Relaxed surfaces of Ge2As3GaAl3Sb (R3m)

Miller indices refer to the conventional cell with roughly a = 4.1 Å, c = 50.1 Å. A slab's termination, or an adsorbate's site, needn't be the most stable one. Unless it was free, the lattice is the bulk crystal's, which may come from another functional.

A (11-20) slab (12 Al, 12 As, 4 Ga, 8 Ge and 4 Sb atoms), relaxed in RPBE:
40
Lattice="7.2155 0 0 2.4052 17.0865 0 0 0 20.5288" pbc="T T F"
Sb 4.865 6.06 6.558
As 2.4 9.62 6.925
Ge 4.898 16.414 6.915
As 7.238 2.528 7.002
As 7.193 12.931 6.999
Al 2.658 7.239 7.511
Ge 0.256 0.165 7.722
Al 5.082 3.602 7.672
Ga 7.424 10.566 7.682
Al 5.053 13.961 7.763
Al 5.81 6.955 8.95
Al 1.098 3.306 9.128
Ga 3.467 10.28 9.12
Ge 3.489 0.013 9.178
Al 8.261 13.622 9.157
As 3.513 2.553 9.293
Sb 1.086 6.014 9.273
As 5.869 9.444 9.267
As 3.454 12.811 9.276
Ge 8.267 16.197 9.275
As 7.121 2.553 11.236
Sb 4.694 6.014 11.256
As 2.261 9.444 11.261
As 7.062 12.811 11.253
Ge 4.659 16.197 11.254
Ge 7.097 0.013 11.351
Al 4.706 3.306 11.401
Ga 7.074 10.28 11.409
Al 4.653 13.622 11.372
Al 2.203 6.955 11.579
Ge 3.864 0.165 12.807
Ga 3.816 10.566 12.847
Al 8.661 13.961 12.765
Al 1.474 3.602 12.856
Al 6.266 7.239 13.018
As 3.63 2.528 13.527
As 3.585 12.931 13.53
As 6.008 9.62 13.604
Ge 8.506 16.414 13.614
Sb 1.257 6.06 13.971

A (11-20) slab with N added as an adsorbate (12 Al, 12 As, 4 Ga, 8 Ge, 1 N and 4 Sb atoms, net moment 0.3 μB), relaxed in RPBE with the first 20 atoms held:
41
Lattice="7.2155 0 0 2.4052 17.0865 0 0 0 20.5288" pbc="T T F"
Sb 4.865 6.06 5.308
As 2.4 9.62 5.675
As 7.193 12.931 5.749
Ge 4.898 16.414 5.665
As 7.238 2.528 5.752
Al 2.658 7.239 6.261
Al 5.082 3.602 6.422
Ga 7.424 10.566 6.432
Ge 0.256 0.165 6.472
Al 5.053 13.961 6.513
Al 5.81 6.955 7.7
Ge 3.489 0.013 7.928
Al 1.098 3.306 7.878
Ga 3.467 10.28 7.87
Al 8.261 13.622 7.907
As 3.513 2.553 8.043
Sb 1.086 6.014 8.023
As 5.869 9.444 8.017
As 3.454 12.811 8.026
Ge 8.267 16.197 8.025
Ge 7.21 0.07 9.99
As 7.099 2.601 9.993
Sb 4.695 6.012 9.984
As 2.287 9.422 9.996
As 7.106 12.748 9.969
Ga 7.095 10.241 10.129
Ge 4.798 16.25 10.122
Al 4.654 3.314 10.156
Al 4.697 13.621 10.151
Al 2.207 6.946 10.333
Al 1.439 3.762 11.582
Ga 3.896 10.479 11.561
Al 6.272 7.241 11.724
Al 8.729 13.467 11.708
Ge 7.887 16.494 11.914
Ge 3.182 0.342 12.28
As 3.566 2.815 12.314
As 6.059 9.587 12.339
As 3.762 12.786 12.328
N 8.143 14.913 12.554
Sb 1.231 6.148 12.749

A (11-20) slab with N added as an adsorbate (12 Al, 12 As, 4 Ga, 8 Ge, 1 N and 4 Sb atoms, net moment 1 μB), relaxed in RPBE with the first 20 atoms held:
41
Lattice="7.2155 0 0 2.4052 17.0865 0 0 0 20.5288" pbc="T T F"
Sb 4.865 6.06 5.308
As 2.4 9.62 5.675
As 7.193 12.931 5.749
Ge 4.898 16.414 5.665
As 7.238 2.528 5.752
Al 2.658 7.239 6.261
Al 5.082 3.602 6.422
Ga 7.424 10.566 6.432
Ge 0.256 0.165 6.472
Al 5.053 13.961 6.513
Al 5.81 6.955 7.7
Ge 3.489 0.013 7.928
Al 1.098 3.306 7.878
Ga 3.467 10.28 7.87
Al 8.261 13.622 7.907
As 3.513 2.553 8.043
Sb 1.086 6.014 8.023
As 5.869 9.444 8.017
As 3.454 12.811 8.026
Ge 8.267 16.197 8.025
As 7.086 2.56 10.033
Sb 4.71 6.039 10.011
As 2.265 9.45 10.007
As 7.077 12.818 10.002
Ge 4.712 16.21 10.007
Ge 7.119 0.003 10.103
Al 4.668 13.627 10.118
Al 4.617 3.346 10.177
Ga 7.081 10.28 10.162
Al 2.212 6.961 10.341
N 3.332 3.029 11.479
Al 8.706 13.944 11.501
Al 1.551 3.638 11.582
Ga 3.835 10.549 11.592
Al 6.297 7.234 11.778
Ge 6.268 16.928 11.838
As 3.615 12.916 12.28
As 6.025 9.619 12.36
Ge 8.633 16.368 12.437
Sb 1.283 6.072 12.744
As 3.011 1.929 12.97

A (11-20) slab with N added as an adsorbate (12 Al, 12 As, 4 Ga, 8 Ge, 1 N and 4 Sb atoms, net moment 1 μB), relaxed in RPBE with the first 20 atoms held:
41
Lattice="7.2155 0 0 2.4052 17.0865 0 0 0 20.5288" pbc="T T F"
Sb 4.865 6.06 5.308
As 2.4 9.62 5.675
As 7.193 12.931 5.749
Ge 4.898 16.414 5.665
As 7.238 2.528 5.752
Al 2.658 7.239 6.261
Al 5.082 3.602 6.422
Ga 7.424 10.566 6.432
Ge 0.256 0.165 6.472
Al 5.053 13.961 6.513
Al 5.81 6.955 7.7
Ge 3.489 0.013 7.928
Al 1.098 3.306 7.878
Ga 3.467 10.28 7.87
Al 8.261 13.622 7.907
As 3.513 2.553 8.043
Sb 1.086 6.014 8.023
As 5.869 9.444 8.017
As 3.454 12.811 8.026
Ge 8.267 16.197 8.025
As 7.021 2.806 9.99
Sb 4.641 6.124 10.004
As 2.241 9.453 9.982
Ge 6.831 0.343 10.074
Al 4.605 3.458 10.14
As 7.282 12.983 10.114
Ge 4.362 16.574 10.065
Ga 7.108 10.397 10.174
Al 2.144 6.998 10.332
Al 4.75 13.302 10.293
N 3.794 14.883 10.45
Al 2.241 14.14 11.278
Al 1.452 3.712 11.646
Ge 3.744 0.317 11.686
Al 6.296 7.268 11.744
Ga 3.783 10.387 11.677
Ge 8.349 16.376 12.225
As 3.632 2.699 12.318
As 6.057 9.612 12.343
As 3.76 12.609 12.532
Sb 1.259 6.129 12.769

A (11-20) slab with N added as an adsorbate (12 Al, 12 As, 4 Ga, 8 Ge, 1 N and 4 Sb atoms, net moment 1 μB), relaxed in RPBE with the first 20 atoms held:
41
Lattice="7.2155 0 0 2.4052 17.0865 0 0 0 20.5288" pbc="T T F"
Sb 4.865 6.06 5.308
As 2.4 9.62 5.675
As 7.193 12.931 5.749
Ge 4.898 16.414 5.665
As 7.238 2.528 5.752
Al 2.658 7.239 6.261
Al 5.082 3.602 6.422
Ga 7.424 10.566 6.432
Ge 0.256 0.165 6.472
Al 5.053 13.961 6.513
Al 5.81 6.955 7.7
Ge 3.489 0.013 7.928
Al 1.098 3.306 7.878
Ga 3.467 10.28 7.87
Al 8.261 13.622 7.907
As 3.513 2.553 8.043
Sb 1.086 6.014 8.023
As 5.869 9.444 8.017
As 3.454 12.811 8.026
Ge 8.267 16.197 8.025
As 7.014 2.581 10.009
Sb 4.699 5.99 10.014
As 2.278 9.439 10.006
As 7.106 12.815 10.014
Ge 7.115 0.025 10.069
Al 4.694 13.649 10.148
Ge 4.736 16.312 10.059
Al 4.537 3.292 10.211
Ga 7.092 10.271 10.16
Al 2.223 6.96 10.332
N 3.2 2.829 11.427
Al 1.538 3.701 11.444
Al 8.835 13.844 11.487
Ga 3.897 10.479 11.576
Al 6.313 7.179 11.757
As 2.515 1.198 12.079
Ge 6.377 16.341 12.225
As 3.704 12.821 12.294
As 6.068 9.553 12.354
Ge 8.86 16.242 12.376
Sb 1.305 6.048 12.734

A (11-20) slab (12 Al, 12 As, 4 Ga, 8 Ge and 4 Sb atoms), relaxed in RPBE with the first 20 atoms held:
40
Lattice="7.2155 0 0 2.4052 17.0865 0 0 0 20.5288" pbc="T T F"
Sb 4.865 6.06 5.308
As 2.4 9.62 5.675
As 7.193 12.931 5.749
Ge 4.898 16.414 5.665
As 7.238 2.528 5.752
Al 2.658 7.239 6.261
Al 5.082 3.602 6.422
Ga 7.424 10.566 6.432
Ge 0.256 0.165 6.472
Al 5.053 13.961 6.513
Al 5.81 6.955 7.7
Ge 3.489 0.013 7.928
Al 1.098 3.306 7.878
Ga 3.467 10.28 7.87
Al 8.261 13.622 7.907
As 3.513 2.553 8.043
Sb 1.086 6.014 8.023
As 5.869 9.444 8.017
As 3.454 12.811 8.026
Ge 8.267 16.197 8.025
As 6.992 12.714 9.931
Ge 0.11 0.133 10
As 7.124 2.639 10.007
Sb 4.696 6.006 9.995
As 2.258 9.442 10.009
Al 4.636 13.687 10.103
Ge 4.889 16.252 10.066
Al 4.65 3.296 10.193
Ga 7.053 10.208 10.155
Al 2.21 6.953 10.335
Al 8.66 13.779 11.34
Ge 7.905 16.225 11.373
Al 1.512 3.686 11.638
Ga 3.79 10.579 11.598
Al 6.232 7.255 11.763
Ge 3.401 0.1 12.334
As 3.622 2.663 12.34
As 3.565 12.967 12.278
As 5.973 9.636 12.366
Sb 1.234 6.137 12.738
